Relaxed surfaces of CsKSb (R-3m)

Miller indices refer to the conventional cell with roughly a = 6.2 Å, c = 23.5 Å. A slab's termination, or an adsorbate's site, needn't be the most stable one. Unless it was free, the lattice is the bulk crystal's, which may come from another functional.

A (10-11) slab (6 Cs, 6 K and 6 Sb atoms), relaxed in r2SCAN+rVV10:
18
Lattice="6.3218 0 0 -3.1609 8.0165 0 0 0 30.887" pbc="T T F"
Cs 0 4 7.953
K 0 0.235 9.207
Sb 3.161 5.004 9.844
Sb 3.161 2.095 10.134
K 0 6.874 11.271
Cs 0 3.283 11.924
Cs 3.161 4.819 13.548
K 3.161 1.322 14.391
Sb 0 6.071 15.164
Sb 0 3.192 15.723
K 3.161 7.941 16.496
Cs 3.161 4.444 17.339
Cs 0 5.979 18.963
K 0 2.389 19.616
Sb 3.161 7.168 20.753
Sb 3.161 4.258 21.043
K 3.161 1.011 21.68
Cs 0 5.263 22.934

A (0001) slab (4 Cs, 4 K and 4 Sb atoms), relaxed in r2SCAN+rVV10:
12
Lattice="6.3218 0 0 -3.1609 5.4748 0 0 0 30.1662" pbc="T T F"
K 0 0 8.274
Sb 0 3.65 9.648
Cs 3.161 1.825 10.59
Cs 0 0 11.878
Sb 0 3.65 12.611
K 3.161 1.825 14.199
K 0 3.65 15.967
Sb 3.161 1.825 17.556
Cs 0 0 18.288
Cs 0 3.65 19.576
Sb 3.161 1.825 20.518
K 0 0 21.892

A (01-12) slab (6 Cs, 6 K and 6 Sb atoms), relaxed in r2SCAN+rVV10:
18
Lattice="6.3218 0 0 0 8.6171 0 0 0 30.3786" pbc="T T F"
Cs 3.161 2.422 8.378
K 0 6.144 8.669
Sb 0 0.598 9.662
Sb 0 3.299 10.734
Cs 3.161 0.531 11.639
K 0 6.228 12.527
K 3.161 3.93 12.979
Cs 0 1.015 13.735
Sb 3.161 6.923 14.635
Sb 3.161 1.036 15.743
Cs 0 6.944 16.644
K 3.161 4.028 17.399
K 0 1.731 17.852
Cs 3.161 7.427 18.739
Sb 0 4.659 19.645
Sb 0 7.36 20.716
K 0 1.815 21.71
Cs 3.161 5.536 22

A (10-14) slab (8 Cs, 8 K and 8 Sb atoms), relaxed in r2SCAN+rVV10:
24
Lattice="6.3218 0 0 0 10.6874 0 0 0 30.9563" pbc="T T F"
K 0 1.898 8.378
Cs 0 5.826 8.607
Sb 3.161 3.813 8.716
Cs 3.161 7.984 9.24
Sb 0 9.675 10.485
K 3.161 1.261 10.89
K 3.161 5.08 11.973
Sb 0 7.401 12.22
Cs 3.161 9.178 13.22
Cs 0 0.817 13.723
Sb 3.161 2.7 14.514
K 0 4.989 14.586
Sb 3.161 0.509 16.443
K 0 8.907 16.37
Cs 0 2.391 17.233
Cs 3.161 4.717 17.737
Sb 0 6.495 18.736
K 3.161 8.816 18.983
K 3.161 1.947 20.066
Sb 0 4.221 20.471
Cs 3.161 5.912 21.717
Sb 3.161 10.083 22.24
Cs 0 8.07 22.349
K 0 1.31 22.578

A (10-17) slab (10 Cs, 10 K and 10 Sb atoms), relaxed in r2SCAN+rVV10:
30
Lattice="6.3218 0 0 -3.1609 14.9708 0 0 0 28.1543" pbc="T T F"
Cs 0 12.064 7.512
Cs 3.161 14.254 8.073
K 0 3.573 8.273
Sb 3.161 10.172 8.391
Sb 3.161 1.35 8.545
K 0 8.38 8.721
Sb 0 14.496 10.742
K 3.161 8.023 11.014
K 3.161 12.132 11.222
Cs 3.161 3.849 11.3
Sb 0 5.847 11.317
Cs 0 1.5 11.379
K 0 12.812 13.644
Sb 0 4.367 13.855
Cs 0 8.593 13.874
Cs 3.161 6.378 14.28
Sb 3.161 10.604 14.3
K 3.161 2.159 14.51
Sb 3.161 9.124 16.837
Cs 3.161 13.471 16.775
K 0 2.839 16.932
Cs 0 11.121 16.854
K 0 6.948 17.141
Sb 3.161 0.475 17.412
K 3.161 6.591 19.434
Sb 0 13.62 19.61
Sb 0 4.799 19.763
K 3.161 11.398 19.881
Cs 0 0.717 20.081
Cs 3.161 2.907 20.642

A (10-17) slab (10 Cs, 10 K and 10 Sb atoms), relaxed in r2SCAN+rVV10:
30
Lattice="6.3218 0 0 -3.1609 14.9708 0 0 0 28.1543" pbc="T T F"
Cs 0 12.083 7.595
Cs 3.161 14.257 8.024
K 0 3.58 8.266
Sb 3.161 10.167 8.402
Sb 3.161 1.341 8.542
K 0 8.371 8.702
Sb 0 14.525 10.778
K 3.161 8.019 11.024
K 3.161 12.14 11.237
Cs 3.161 3.854 11.289
Sb 0 5.848 11.308
Cs 0 1.515 11.359
K 0 12.856 13.693
Sb 0 4.368 13.84
Cs 0 8.605 13.855
Cs 3.161 6.366 14.299
Sb 3.161 10.603 14.314
K 3.161 2.115 14.462
Sb 3.161 9.122 16.846
Cs 3.161 13.456 16.796
K 0 2.831 16.917
Cs 0 11.117 16.866
K 0 6.952 17.13
Sb 3.161 0.446 17.377
K 3.161 6.6 19.452
Sb 0 13.63 19.612
Sb 0 4.804 19.753
K 3.161 11.391 19.889
Cs 0 0.714 20.13
Cs 3.161 2.888 20.559

A (11-20) slab (10 Cs, 10 K and 10 Sb atoms), relaxed in r2SCAN+rVV10:
30
Lattice="8.6171 0 0 3.9793 9.919 0 0 0 29.0236" pbc="T T F"
Cs 2.667 1.629 7.784
Cs 9.93 8.29 7.784
Sb 9.219 4.5 8.412
Sb 3.377 5.419 8.412
K 6.222 3.113 8.541
K 6.374 6.805 8.541
Sb 5.664 0.538 11.122
Sb 6.932 9.381 11.122
K 8.634 2.086 11.358
K 3.962 7.833 11.358
Cs 3.247 3.443 11.455
Cs 9.349 6.476 11.455
Cs 2.863 1.253 14.512
K 6.207 2.992 14.512
Sb 9.283 4.319 14.512
Sb 3.313 5.6 14.512
K 6.39 6.927 14.512
Cs 9.733 8.666 14.512
Cs 3.247 3.443 17.569
Cs 9.349 6.476 17.569
K 8.634 2.086 17.666
K 3.962 7.833 17.666
Sb 5.664 0.538 17.901
Sb 6.932 9.381 17.901
K 6.222 3.113 20.483
K 6.374 6.805 20.483
Sb 9.219 4.5 20.612
Sb 3.377 5.419 20.612
Cs 2.667 1.629 21.24
Cs 9.93 8.29 21.24

A (20-25) slab (10 Cs, 10 K and 10 Sb atoms), relaxed in r2SCAN+rVV10 with the first 14 atoms held:
30
Lattice="6.3218 0 0 -3.1609 18.083 0 0 0 29.629" pbc="T T F"
K 3.161 6.607 12.384
K 3.161 13.611 12.518
Cs 0 2.079 12.917
Sb 0 8.845 13.19
Sb 3.161 3.713 14.076
Cs 3.161 10.479 14.349
K 3.161 17.029 14.748
K 0 5.951 14.881
Cs 0 12.502 15.28
Sb 3.161 1.185 15.553
Sb 3.161 14.136 16.439
Cs 0 2.818 16.712
K 0 9.369 17.111
K 0 16.374 17.245
Cs 0 17.413 7.904
Sb 0 0.993 9.336
K 3.161 2.951 9.955
Cs 3.161 9.908 10.335
K 0 14.336 10.264
Sb 3.161 16.412 10.579
Sb 0 11.4 11.772
Cs 0 18.047 11.957
Cs 3.161 4.934 17.672
Sb 3.161 11.58 17.857
Sb 0 6.568 19.05
Cs 0 13.072 19.294
K 3.161 8.644 19.365
K 3.161 1.947 19.674
Sb 0 3.905 20.293
Cs 3.161 5.567 21.725
